Relaxed surfaces of LiTi2Cu3O6 (C2/m)

Miller indices refer to the conventional cell with roughly a = 5.2 Å, b = 9.0 Å, c = 6.0 Å, beta = 106.8°. A slab's termination, or an adsorbate's site, needn't be the most stable one. Unless it was free, the lattice is the bulk crystal's, which may come from another functional.

A (100) slab (15 Cu, 5 Li, 30 O and 10 Ti atoms), relaxed in r2SCAN:
60
Lattice="5.9685 0 0 0 8.9543 0 0 0 25.7924" pbc="T T F"
O 1.279 1.641 7.351
O 1.279 7.313 7.351
O 1.467 4.477 7.719
O 5.04 4.477 7.659
Cu 3.254 4.477 7.809
Li 0.344 0 7.869
Cu 2.978 1.686 8.017
Ti 0.313 2.978 8.046
Ti 0.313 5.976 8.046
Cu 2.978 7.268 8.017
O 4.755 1.71 8.477
O 4.755 7.244 8.477
O 0.491 2.945 9.908
O 0.491 6.01 9.908
O 0.398 0 9.981
Ti 5.123 1.488 10.344
Ti 5.123 7.467 10.344
Cu 2.169 0 10.414
Cu 2.23 2.971 10.465
Cu 2.23 5.983 10.465
Li 5.293 4.477 10.593
O 3.956 0 10.788
O 3.964 2.907 10.999
O 3.964 6.047 10.999
O 5.716 1.591 12.276
O 5.716 7.364 12.276
O 5.666 4.477 12.525
Li 4.463 0 12.896
Cu 1.479 1.531 12.896
Ti 4.463 2.949 12.896
Cu 1.479 4.477 12.896
Ti 4.463 6.005 12.896
Cu 1.479 7.424 12.896
O 3.261 4.477 13.268
O 3.211 1.591 13.517
O 3.211 7.364 13.517
O 4.963 2.907 14.793
O 4.963 6.047 14.793
O 4.971 0 15.004
Li 3.634 4.477 15.2
Cu 0.729 2.971 15.327
Cu 0.729 5.983 15.327
Cu 0.79 0 15.378
Ti 3.804 1.488 15.448
Ti 3.804 7.467 15.448
O 2.561 0 15.811
O 2.467 2.945 15.885
O 2.467 6.01 15.885
O 4.172 1.71 17.316
O 4.172 7.244 17.316
Ti 2.645 2.978 17.746
Ti 2.645 5.976 17.746
Cu 5.949 1.686 17.775
Cu 5.949 7.268 17.775
Li 2.615 0 17.924
Cu 5.672 4.477 17.983
O 1.491 4.477 18.074
O 3.887 4.477 18.134
O 1.679 1.641 18.441
O 1.679 7.313 18.441

A (13-1) slab (15 Cu, 5 Li, 30 O and 10 Ti atoms), relaxed in r2SCAN:
60
Lattice="6.6724 0 0 2.6527 8.0206 0 0 0 25.7831" pbc="T T F"
O 4.81 0.928 7.359
O 2.286 6 7.373
O 3.461 3.425 7.572
Cu 7.316 5.263 7.719
O 5.653 4.489 7.816
Li 9.038 7.899 7.894
Ti 5.108 2.561 8.041
Ti 3.778 5.26 8.028
Cu 6.062 8.003 8.023
Cu 1.884 2.755 8.129
O 6.965 2.001 8.51
O 4.554 7.066 8.479
O 4.895 2.439 9.903
O 3.536 5.182 9.88
O 8.96 7.8 9.989
Ti 4.124 7.065 10.34
Ti 6.678 1.643 10.393
Cu 3.316 1.697 10.42
Cu 2.001 4.343 10.43
Cu 7.373 7.02 10.449
Li 5.315 4.331 10.532
O 1.749 0.888 10.843
O 7.174 3.473 10.995
O 5.773 6.32 10.998
O 6.154 1.542 12.285
O 3.604 6.695 12.268
O 4.923 4.124 12.503
Cu 2.002 5.988 12.806
Li 1.34 0.659 12.892
Cu 4.676 0.659 12.892
Ti 6.731 3.344 12.874
Ti 5.274 5.994 12.909
Cu 3.331 3.35 12.977
O 7.082 5.214 13.28
O 1.728 2.643 13.515
O 5.851 7.796 13.498
O 6.232 3.018 14.785
O 4.831 5.865 14.788
O 0.931 0.429 14.94
Cu 4.632 2.318 15.334
Li 6.69 5.007 15.251
Ti 1.208 2.273 15.443
Cu 3.332 4.995 15.353
Cu 8.689 7.641 15.363
Ti 5.327 7.695 15.39
O 3.045 1.538 15.794
O 1.796 4.156 15.903
O 7.11 6.899 15.88
O 0.778 2.272 17.304
O 5.04 7.337 17.273
Cu 3.449 6.583 17.654
Ti 6.897 6.777 17.742
Cu 5.943 1.335 17.76
Ti 1.554 4.078 17.755
Li 2.966 1.439 17.889
O 6.352 4.849 17.967
Cu 4.689 4.075 18.064
O 8.544 5.913 18.211
O 4.542 0.389 18.424
O 3.046 3.338 18.41

A (110) slab (18 Cu, 6 Li, 36 O and 12 Ti atoms), relaxed in r2SCAN:
72
Lattice="7.3076 0 0 1.2127 8.3604 0 0 0 27.7158" pbc="T T F"
Li 7.313 0.349 7.598
O 3.882 6.523 7.643
O 6.985 2.162 7.688
Cu 1.036 3.186 8.319
Cu 5.322 7.406 8.272
O 5.61 0.058 8.595
O 2.479 4.244 8.661
Ti 2.74 6.162 8.92
Ti 5.738 2.049 8.991
O 2.149 8.032 9.141
O 5.236 3.843 9.269
Cu 2.388 0.725 9.527
Cu 6.66 4.914 9.588
O 3.827 1.827 9.715
O 8.084 6.026 9.738
Ti 3.497 3.626 10.139
Ti 7.759 7.789 10.18
O 6.546 1.512 10.54
O 3.522 5.688 10.516
Cu 0.655 2.556 11.008
Cu 4.922 6.739 10.986
O 2.108 3.541 11.47
O 6.356 7.734 11.47
Li 1.842 5.595 11.731
Li 4.878 1.416 11.758
O 4.593 3.47 11.91
O 1.544 7.657 11.891
Cu 1.78 0.303 12.395
Cu 6.044 4.476 12.4
O 3.179 1.342 12.956
O 7.439 5.523 12.956
Ti 3.181 3.367 13.157
Ti 7.432 7.554 13.178
O 5.884 1.026 13.526
O 2.831 5.209 13.528
Cu 7.303 2.116 13.858
Cu 4.256 6.296 13.858
O 1.415 3.206 14.19
O 5.681 7.384 14.188
Ti 1.08 5.038 14.538
Ti 4.118 0.865 14.558
O 4.12 2.89 14.76
O 1.073 7.07 14.76
Cu 5.519 3.929 15.321
Cu 2.468 8.117 15.316
O 2.707 0.763 15.806
O 6.968 4.936 15.825
Li 2.422 2.817 15.958
Li 6.67 6.998 15.985
O 5.192 0.691 16.245
O 2.156 4.859 16.246
Cu 6.644 1.677 16.708
Cu 3.59 5.853 16.729
O 0.753 2.72 17.176
O 4.99 6.905 17.2
Ti 0.753 4.804 17.536
Ti 3.802 0.606 17.576
O 3.472 2.405 18.001
O 7.736 6.566 17.978
Cu 1.852 7.678 18.127
Cu 4.911 3.507 18.189
O 2.064 0.389 18.447
O 6.363 4.561 18.574
Ti 1.561 2.183 18.724
Ti 5.772 6.431 18.796
O 1.69 4.175 19.121
O 6.033 8.349 19.054
Cu 6.263 1.046 19.397
Cu 3.19 5.187 19.444
O 0.314 2.071 20.028
Li 7.294 3.884 20.118
O 4.63 6.07 20.072
